Relaxed structures from a DFT study of the N vacancy at the threading mixed (a+c) dislocation in AlN (P63mc)

They can include metastable forms and reference structures, such as a clean host or a free molecule. Learned potentials proposed many of the starting structures, and made any amorphous part.

The defect in the dipole's cell (Al336N335, charge -1), relaxed in r2SCAN:
671
Lattice="18.421 -18.8895 1.8583 18.7425 18.8895 -2.6399 0 0 9.9566" pbc="T T T"
N 21.329 8.974 -1.514
N 22.913 11.643 -1.524
N 16.732 11.736 -1.458
Al 27.515 7.219 -1.365
N 19.853 11.691 -1.404
Al 25.954 9.838 -1.244
Al 13.491 9.976 -1.195
N 18.552 14.417 -1.191
N 21.601 14.367 -1.25
N 15.501 14.462 -1.198
Al 24.457 7.19 -1.061
Al 26.12 4.559 -1.028
Al 15.109 7.22 -1.014
Al 22.89 9.859 -0.982
Al 24.477 12.509 -0.996
Al 18.265 7.216 -0.886
Al 21.381 7.194 -0.903
Al 16.661 9.922 -0.941
Al 19.797 9.89 -0.879
Al 15.163 12.644 -0.894
N 20.419 17.098 -0.937
N 17.342 17.168 -0.899
Al 27.912 2.006 -0.794
Al 16.834 4.524 -0.806
Al 19.965 4.519 -0.773
Al 23.059 4.51 -0.841
Al 18.319 12.599 -0.765
Al 21.424 12.562 -0.798
Al 31.388 1.191 -0.678
Al 24.845 1.838 -0.684
Al 34.51 1.039 -0.61
Al 18.672 1.825 -0.587
Al 21.761 1.817 -0.613
Al 29.574 -0.553 -0.529
Al 17.059 15.339 -0.5
Al 20.121 15.282 -0.532
Al 26.635 -0.821 -0.432
N 31.817 4.636 -0.3
Al 18.93 18.012 -0.231
Al 9.441 0.457 -0.074
Al 33.39 3.701 -0.105
Al 28.578 -3.519 -0.032
N 7.089 4.406 -0.021
Al 6.556 0.775 0.062
Al 3.5 0.864 0.08
Al 13.176 -3.68 0.244
N 8.827 7.082 0.276
Al 30.316 -6.102 0.374
Al 5.426 3.532 0.391
N 29.054 4.581 0.4
N 10.393 9.888 0.394
N 10.373 4.265 0.469
N 27.477 7.214 0.516
Al 8.618 3.433 0.596
N 11.964 7.112 0.626
N 25.918 9.858 0.642
Al 11.77 -6.375 0.729
N 8.731 -4.675 0.655
Al 7.189 6.2 0.686
N 13.519 9.949 0.727
N 7.188 -7.294 0.816
Al 30.602 3.719 0.841
N 24.44 7.191 0.826
N 26.096 4.531 0.858
N 15.128 7.2 0.9
N 22.869 9.875 0.911
N 24.428 12.546 0.892
Al 10.262 -9.022 1.007
Al 10.282 -3.877 1.025
N 32.728 -1.466 1.019
N 13.677 4.414 0.952
Al 10.363 6.126 1.021
Al 29.053 6.349 0.953
N 18.277 7.21 1.018
N 21.381 7.193 0.993
N 16.672 9.929 0.968
N 19.792 9.901 1.021
N 15.157 12.666 1.012
Al 32.473 -3.322 1.077
N 27.929 1.927 1.097
N 16.855 4.501 1.102
N 19.98 4.505 1.128
N 23.062 4.498 1.053
Al 27.49 8.979 1.074
N 18.298 12.622 1.139
N 21.39 12.59 1.099
Al 8.752 -6.422 1.227
N 5.846 -4.59 1.19
N 31.354 1.455 1.208
N 24.86 1.813 1.213
Al 11.934 8.98 1.153
N 29.578 -0.591 1.336
N 34.494 1.08 1.302
N 12.497 1.614 1.323
N 15.599 1.767 1.307
N 18.692 1.805 1.315
N 21.779 1.801 1.286
Al 26.006 6.32 1.337
Al 13.497 11.799 1.312
Al 27.667 3.718 1.44
Al 13.555 6.268 1.4
Al 15.07 9.039 1.445
Al 24.424 8.967 1.393
N 20.046 15.321 1.365
N 16.937 15.37 1.39
N 7.803 -1.976 1.51
N 20.503 -0.905 1.515
N 23.58 -0.903 1.487
N 26.65 -0.853 1.461
Al 12.158 3.446 1.531
N 4.745 -1.844 1.626
N 11.312 -1.337 1.634
N 14.341 -0.993 1.634
N 17.423 -0.914 1.561
Al 24.633 3.619 1.643
Al 16.713 6.324 1.59
Al 19.844 6.312 1.636
Al 22.942 6.296 1.554
Al 18.223 9.018 1.588
Al 21.342 8.984 1.568
Al 22.922 11.641 1.564
Al 16.689 11.736 1.62
N 22.316 -14.396 1.715
N 19.202 -14.337 1.741
Al 7.4 -3.757 1.749
N 19.22 -3.611 1.741
N 22.305 -3.619 1.702
N 25.417 -3.6 1.735
Al 34.323 -0.752 1.706
Al 15.319 3.591 1.708
Al 21.555 3.609 1.748
Al 19.835 11.686 1.674
Al 15.233 14.48 1.749
N 18.868 18.054 1.667
Al 31.335 -0.524 1.815
N 9.413 0.487 1.79
Al 18.449 3.619 1.769
N 33.364 3.805 1.773
Al 21.562 14.351 1.833
N 16.141 -14.268 1.908
N 20.924 -11.692 1.871
N 24.068 -11.749 1.917
N 22.534 -9.03 1.915
N 20.919 -6.321 1.858
N 24.037 -6.333 1.873
N 16.162 -3.631 1.863
N 28.601 -3.508 1.869
Al 23.358 0.91 1.92
Al 26.453 0.97 1.855
Al 29.505 1.264 1.897
Al 18.463 14.396 1.878
Al 18.843 -17.97 1.974
N 17.828 -11.647 1.983
N 19.42 -8.995 1.956
N 25.676 -9.048 2.016
N 17.832 -6.308 1.96
N 27.184 -6.29 2.009
Al 4.422 -3.653 2.007
N 6.562 0.813 1.952
Al 14.121 0.839 2.006
N 3.515 0.892 1.98
Al 17.188 0.903 1.983
Al 20.27 0.908 1.962
N 16.338 -8.982 2.143
N 13.149 -3.76 2.11
Al 25.168 -1.779 2.148
Al 28.268 -1.688 2.133
Al 33.014 2.026 2.057
Al 20.373 17.074 2.137
Al 20.726 -15.3 2.226
N 14.774 -6.342 2.195
Al 19 -1.8 2.196
Al 22.079 -1.804 2.158
Al 11.173 0.525 2.175
Al 17.289 17.131 2.185
Al 17.66 -15.247 2.319
N 14.763 -11.618 2.277
N 30.393 -6.179 2.298
Al 15.935 -1.821 2.28
Al 9.48 -1.471 2.337
Al 6.352 -1.022 2.293
N 5.446 3.564 2.298
Al 22.466 -12.625 2.421
Al 17.726 -4.506 2.449
Al 20.788 -4.511 2.357
Al 23.893 -4.51 2.355
Al 12.892 -1.97 2.4
Al 3.26 -0.929 2.361
Al 19.369 -12.583 2.46
Al 20.974 -9.909 2.505
Al 24.093 -9.941 2.532
N 13.268 -8.98 2.471
Al 19.393 -7.203 2.518
Al 22.488 -7.221 2.469
Al 25.626 -7.213 2.547
Al 27.054 -4.444 2.451
N 8.633 3.435 2.487
Al 17.896 -9.882 2.627
N 11.719 -6.351 2.607
N 30.456 3.679 2.619
N 7.211 6.21 2.595
Al 16.315 -12.539 2.665
N 11.732 -11.611 2.708
Al 27.238 -9.958 2.708
Al 16.34 -7.205 2.7
Al 14.713 -4.553 2.66
Al 8.191 1.596 2.651
Al 5.11 1.737 2.666
Al 2.026 1.797 2.681
Al 28.791 -7.131 2.765
N 10.153 -3.672 2.795
N 28.981 6.308 2.84
N 8.827 8.899 2.765
Al 14.839 -9.863 2.902
N 10.214 -9.009 2.887
Al 30.333 -4.347 2.904
N 32.148 -3.444 2.944
Al 31.97 4.626 2.878
N 10.417 6.119 2.944
Al 13.299 -7.216 3.029
Al 7.091 4.368 3.043
N 27.44 8.95 2.958
Al 13.29 -12.516 3.067
N 8.698 -6.374 3.106
Al 11.709 -4.564 3.122
N 11.973 8.954 3.072
N 25.947 6.29 3.224
N 13.534 11.805 3.23
Al 11.796 -9.869 3.3
N 27.562 3.653 3.315
N 13.588 6.246 3.311
Al 8.796 7.073 3.338
N 24.386 8.95 3.283
N 12.142 3.451 3.424
N 22.901 6.273 3.45
N 15.095 9.032 3.357
Al 10.27 -7.261 3.475
N 24.563 3.583 3.536
N 16.712 6.308 3.496
N 19.822 6.296 3.537
N 18.226 9.018 3.492
N 21.325 8.978 3.464
Al 10.355 9.88 3.462
N 22.909 11.645 3.454
N 16.714 11.761 3.529
N 7.296 -3.673 3.615
N 34.229 -0.76 3.584
N 15.299 3.567 3.615
N 21.506 3.58 3.647
Al 10.417 4.299 3.554
Al 29.15 4.559 3.568
Al 27.511 7.202 3.609
N 19.845 11.698 3.574
N 31.325 -0.502 3.678
N 18.417 3.594 3.673
Al 11.948 7.133 3.688
Al 25.954 9.834 3.734
N 21.585 14.372 3.726
N 15.327 14.554 3.704
Al 8.847 -4.636 3.773
N 23.301 0.876 3.821
N 26.388 0.932 3.755
N 29.448 1.213 3.758
Al 13.489 9.973 3.794
N 18.51 14.427 3.774
N 18.852 -17.941 3.878
Al 7.233 -7.278 3.913
N 4.346 -3.607 3.898
N 14.095 0.803 3.901
N 17.151 0.869 3.882
N 20.223 0.876 3.862
N 32.995 2.062 3.929
Al 24.451 7.191 3.918
N 25.114 -1.811 4.049
N 28.211 -1.719 4.03
N 11.153 0.553 4.05
Al 13.653 4.462 4.013
Al 26.085 4.554 3.957
Al 15.109 7.221 3.964
Al 16.652 9.936 4.036
Al 22.888 9.861 3.996
Al 24.476 12.508 3.981
N 20.401 17.105 4.038
N 20.74 -15.275 4.129
N 18.954 -1.834 4.095
N 22.029 -1.836 4.058
Al 32.616 -1.686 4.098
Al 23.044 4.511 4.138
Al 18.261 7.221 4.091
Al 21.376 7.197 4.075
Al 19.794 9.895 4.098
Al 15.138 12.7 4.06
N 17.313 17.19 4.084
N 17.661 -15.217 4.213
N 15.891 -1.861 4.176
N 9.424 -1.375 4.237
N 6.292 -0.968 4.195
Al 27.863 1.974 4.214
Al 16.832 4.525 4.172
Al 19.959 4.52 4.205
Al 18.312 12.609 4.216
Al 21.42 12.565 4.18
N 22.474 -12.606 4.323
Al 5.85 -4.61 4.288
N 17.676 -4.536 4.341
N 20.742 -4.537 4.255
N 23.834 -4.538 4.257
N 26.935 -4.488 4.347
N 12.872 -2.025 4.279
N 3.199 -0.883 4.26
Al 31.3 1.337 4.295
Al 24.825 1.835 4.293
N 19.364 -12.564 4.355
N 20.961 -9.905 4.404
N 24.092 -9.944 4.438
N 19.36 -7.215 4.413
N 22.464 -7.235 4.371
Al 29.586 -0.577 4.42
Al 34.45 0.99 4.365
Al 12.498 1.684 4.394
Al 15.582 1.8 4.381
Al 18.669 1.825 4.391
Al 21.752 1.817 4.365
Al 20.104 15.287 4.439
Al 17.011 15.356 4.446
N 16.299 -12.511 4.547
N 17.87 -9.876 4.518
N 25.607 -7.24 4.456
N 14.647 -4.59 4.543
Al 26.624 -0.83 4.534
N 8.138 1.657 4.542
Al 17.369 -17.024 4.609
N 16.293 -7.218 4.588
N 29.96 -4.509 4.646
Al 7.746 -2.049 4.609
Al 17.407 -0.889 4.639
Al 20.481 -0.888 4.593
Al 23.555 -0.886 4.565
N 1.977 1.838 4.581
N 5.066 1.783 4.566
N 28.763 -7.225 4.676
Al 4.704 -1.874 4.704
Al 11.283 -1.213 4.729
Al 14.328 -0.948 4.71
N 31.893 4.715 4.73
Al 19.239 -14.373 4.825
Al 22.337 -14.425 4.79
N 14.8 -9.861 4.784
Al 19.206 -3.595 4.821
Al 22.277 -3.606 4.778
Al 25.361 -3.587 4.806
Al 18.913 18.018 4.753
N 13.256 -12.501 4.94
N 13.238 -7.245 4.912
Al 20.913 -6.31 4.935
Al 24.019 -6.321 4.944
Al 16.16 -3.605 4.949
Al 28.474 -3.537 4.93
Al 9.438 0.456 4.906
Al 33.408 3.716 4.916
Al 16.198 -14.31 4.99
Al 24.064 -11.76 4.986
Al 20.94 -11.706 4.95
Al 19.433 -8.994 5.038
Al 22.53 -9.028 4.99
Al 17.838 -6.295 5.043
N 11.623 -4.645 4.989
Al 6.551 0.775 5.04
N 7.087 4.404 4.958
Al 17.868 -11.661 5.072
Al 25.658 -9.047 5.082
Al 27.155 -6.274 5.067
Al 3.49 0.863 5.059
N 11.745 -9.895 5.18
Al 16.368 -8.978 5.231
Al 13.175 -3.683 5.223
Al 14.795 -6.323 5.29
N 8.826 7.08 5.255
Al 14.825 -11.627 5.361
N 10.211 -7.295 5.354
Al 30.27 -6.161 5.384
Al 5.424 3.531 5.369
N 10.374 4.265 5.448
N 10.385 9.882 5.378
N 29.081 4.547 5.458
N 27.476 7.206 5.49
Al 13.312 -8.992 5.567
N 8.729 -4.681 5.633
Al 8.618 3.434 5.574
N 11.966 7.117 5.606
N 25.92 9.855 5.619
Al 11.77 -6.382 5.707
Al 7.188 6.198 5.665
N 13.523 9.972 5.712
Al 11.796 -11.642 5.811
N 7.186 -7.298 5.794
N 26.084 4.529 5.84
N 24.44 7.188 5.806
Al 30.687 3.757 5.876
N 13.677 4.416 5.931
Al 29.06 6.349 5.917
N 15.128 7.205 5.878
N 16.674 9.932 5.943
N 22.871 9.872 5.889
N 24.434 12.544 5.869
Al 10.263 -9.036 5.984
Al 10.281 -3.885 6
N 32.682 -1.588 5.994
N 23.056 4.497 6.033
Al 10.364 6.128 5.999
N 18.276 7.21 5.996
N 21.38 7.191 5.971
Al 27.492 8.974 6.048
N 19.796 9.896 5.998
N 15.194 12.732 5.98
N 27.92 1.89 6.103
N 31.168 1.922 6.107
N 16.853 4.502 6.081
N 19.978 4.505 6.106
Al 11.938 8.989 6.131
N 18.322 12.618 6.12
N 21.4 12.586 6.077
Al 8.753 -6.429 6.205
N 5.841 -4.59 6.168
N 24.849 1.814 6.193
N 29.575 -0.626 6.305
N 34.429 1.086 6.262
N 12.496 1.615 6.302
N 15.598 1.768 6.285
N 18.69 1.806 6.293
N 21.774 1.801 6.265
Al 26.009 6.319 6.315
Al 13.507 11.851 6.282
N 20.109 15.324 6.336
N 17.118 15.38 6.343
N 26.612 -0.849 6.432
Al 27.651 3.69 6.39
Al 13.556 6.27 6.379
Al 15.07 9.047 6.423
Al 24.426 8.965 6.372
N 17.312 -16.995 6.504
N 7.8 -1.977 6.487
N 17.421 -0.913 6.539
N 20.497 -0.904 6.493
N 23.566 -0.902 6.465
Al 12.157 3.447 6.508
Al 22.942 6.295 6.533
Al 21.345 8.98 6.546
Al 22.93 11.636 6.542
Al 32.451 -3.383 6.617
N 4.737 -1.842 6.603
N 11.312 -1.335 6.612
N 14.34 -0.992 6.612
Al 24.626 3.619 6.623
Al 16.712 6.326 6.568
Al 19.844 6.312 6.614
Al 18.225 9.017 6.565
Al 16.702 11.734 6.586
N 18.913 18.066 6.649
N 22.314 -14.398 6.694
N 19.199 -14.343 6.72
Al 7.399 -3.759 6.726
N 19.216 -3.61 6.72
N 22.29 -3.62 6.681
N 25.372 -3.603 6.714
Al 34.249 -0.753 6.655
Al 15.318 3.592 6.687
Al 18.448 3.62 6.747
Al 21.551 3.609 6.727
Al 19.849 11.675 6.653
N 20.922 -11.695 6.85
N 20.916 -6.321 6.836
N 16.16 -3.63 6.841
N 28.437 -3.497 6.825
N 9.411 0.486 6.769
Al 26.441 0.967 6.836
Al 29.558 1.179 6.813
N 33.367 3.813 6.802
Al 21.599 14.346 6.811
N 16.146 -14.268 6.877
N 24.067 -11.752 6.895
N 19.42 -8.996 6.934
N 22.531 -9.033 6.894
N 17.832 -6.306 6.937
N 24.027 -6.336 6.852
N 6.559 0.813 6.93
Al 20.267 0.908 6.94
Al 23.352 0.911 6.899
Al 18.565 14.389 6.858
Al 15.536 14.491 6.872
Al 18.824 -17.98 6.957
N 17.831 -11.646 6.962
N 25.672 -9.054 6.993
N 27.164 -6.295 6.985
Al 4.416 -3.653 6.983
Al 31.097 -1.359 6.972
Al 14.121 0.84 6.984
N 3.506 0.894 6.957
Al 17.186 0.904 6.961
Al 32.943 2.033 7
N 16.342 -8.975 7.119
N 13.149 -3.758 7.088
Al 22.069 -1.805 7.136
Al 25.144 -1.783 7.127
Al 28.191 -1.682 7.1
Al 17.343 17.141 7.142
Al 20.403 17.073 7.116
Al 20.722 -15.304 7.205
N 14.774 -11.593 7.244
N 14.774 -6.34 7.173
Al 18.997 -1.8 7.175
Al 11.171 0.526 7.153
Al 17.652 -15.26 7.29
N 30.34 -6.182 7.294
Al 20.78 -4.512 7.336
Al 23.868 -4.515 7.337
Al 15.934 -1.82 7.258
Al 9.482 -1.476 7.314
Al 6.35 -1.022 7.27
Al 3.253 -0.928 7.338
N 5.444 3.565 7.276
Al 19.367 -12.587 7.438
Al 22.465 -12.627 7.4
Al 22.483 -7.225 7.447
Al 17.724 -4.504 7.427
Al 26.981 -4.456 7.437
Al 12.891 -1.968 7.378
Al 20.972 -9.911 7.483
Al 24.09 -9.945 7.51
N 13.268 -8.974 7.45
Al 19.391 -7.204 7.496
Al 25.616 -7.221 7.521
N 8.631 3.435 7.464
Al 16.314 -12.535 7.635
Al 17.896 -9.881 7.604
N 11.718 -6.349 7.585
Al 14.713 -4.55 7.638
Al 30.155 -4.242 7.629
Al 8.188 1.596 7.629
Al 5.106 1.737 7.644
N 7.212 6.214 7.574
N 11.731 -11.603 7.687
Al 27.234 -9.962 7.689
Al 16.341 -7.2 7.678
Al 28.77 -7.141 7.748
Al 2.016 1.798 7.658
N 10.155 -3.669 7.768
Al 31.914 4.689 7.799
N 28.997 6.359 7.796
Al 14.845 -9.849 7.878
N 10.211 -9.007 7.863
N 10.418 6.122 7.922
N 27.442 8.96 7.934
Al 13.299 -7.211 8.007
Al 7.091 4.37 8.021
N 11.975 8.961 8.047
Al 13.31 -12.473 8.053
N 8.699 -6.373 8.083
Al 11.71 -4.561 8.099
N 25.962 6.294 8.203
N 13.559 11.815 8.196
Al 11.794 -9.861 8.274
N 27.622 3.674 8.251
N 13.587 6.247 8.289
Al 8.799 7.08 8.317
N 24.39 8.95 8.261
N 15.098 9.031 8.334
N 32.73 -3.162 8.445
N 12.142 3.452 8.402
N 22.908 6.272 8.428
Al 10.365 9.9 8.439
Al 10.27 -7.26 8.453
N 34.353 -0.644 8.541
N 24.591 3.588 8.516
Al 10.418 4.301 8.532
Al 29.173 4.644 8.497
N 16.714 6.307 8.475
N 19.826 6.293 8.515
N 18.232 9.01 8.469
N 7.305 -3.673 8.59
N 15.3 3.567 8.594
N 21.517 3.58 8.627
N 31.307 -0.59 8.651
N 26.426 0.949 8.738
N 29.556 1.313 8.712
N 18.421 3.594 8.652
Al 11.948 7.137 8.664
Al 8.853 -4.636 8.75
N 20.229 0.877 8.841
N 23.317 0.88 8.8
N 18.831 -17.936 8.859
Al 7.237 -7.28 8.89
N 4.37 -3.607 8.873
N 14.096 0.804 8.879
N 17.154 0.87 8.86
N 32.986 2.036 8.888
N 22.037 -1.833 9.038
N 25.129 -1.804 9.03
N 28.223 -1.69 8.997
N 11.155 0.554 9.028
Al 13.653 4.463 8.991
N 20.736 -15.274 9.107
N 18.957 -1.833 9.074
Al 32.815 -1.5 9.11
N 17.649 -15.214 9.184
N 20.75 -4.534 9.235
N 23.857 -4.533 9.242
N 15.893 -1.86 9.154
N 9.429 -1.376 9.215
N 6.302 -0.967 9.172
N 3.22 -0.88 9.237
N 19.364 -12.565 9.333
N 22.474 -12.605 9.302
Al 5.864 -4.613 9.265
N 17.68 -4.533 9.32
N 27.002 -4.473 9.349
N 12.874 -2.024 9.256
N 20.963 -9.904 9.382
N 24.095 -9.941 9.417
N 19.363 -7.213 9.391
N 22.469 -7.232 9.35
N 25.616 -7.233 9.434
Al 12.499 1.685 9.371
Al 15.584 1.801 9.36
N 16.299 -12.504 9.523
N 17.873 -9.872 9.496
N 14.649 -4.586 9.521
Al 23.563 -0.884 9.546
N 8.141 1.659 9.52
N 5.073 1.784 9.543
Al 17.334 -17.023 9.575
N 27.254 -9.978 9.604
N 16.296 -7.212 9.566
N 30.171 -4.373 9.564
Al 7.752 -2.05 9.587
Al 17.409 -0.889 9.617
Al 20.485 -0.887 9.572
N 1.991 1.844 9.558
N 28.786 -7.181 9.663
Al 4.718 -1.875 9.681
Al 11.285 -1.212 9.706
Al 14.33 -0.947 9.688
Al 19.233 -14.375 9.8
Al 22.335 -14.424 9.768
N 14.807 -9.846 9.764
Al 19.211 -3.594 9.8
Al 22.289 -3.604 9.759
Al 25.395 -3.581 9.791
N 13.265 -12.434 9.932
Al 20.94 -11.706 9.928
N 13.24 -7.234 9.89
Al 20.916 -6.309 9.915
Al 24.024 -6.319 9.925
Al 16.163 -3.603 9.928
Al 16.201 -14.297 9.982
Al 24.065 -11.758 9.965
Al 17.87 -11.658 10.047
Al 19.436 -8.992 10.016
Al 22.532 -9.026 9.969
Al 17.842 -6.292 10.022
N 11.621 -4.638 9.966
Al 25.66 -9.042 10.063
Al 27.161 -6.269 10.057
N 11.745 -9.863 10.154
Al 16.374 -8.97 10.211
Al 14.844 -11.607 10.35
N 10.21 -7.285 10.332
Al 14.798 -6.318 10.268
Al 13.318 -8.979 10.544
Al 11.804 -11.595 10.789
N 17.342 -16.962 11.476
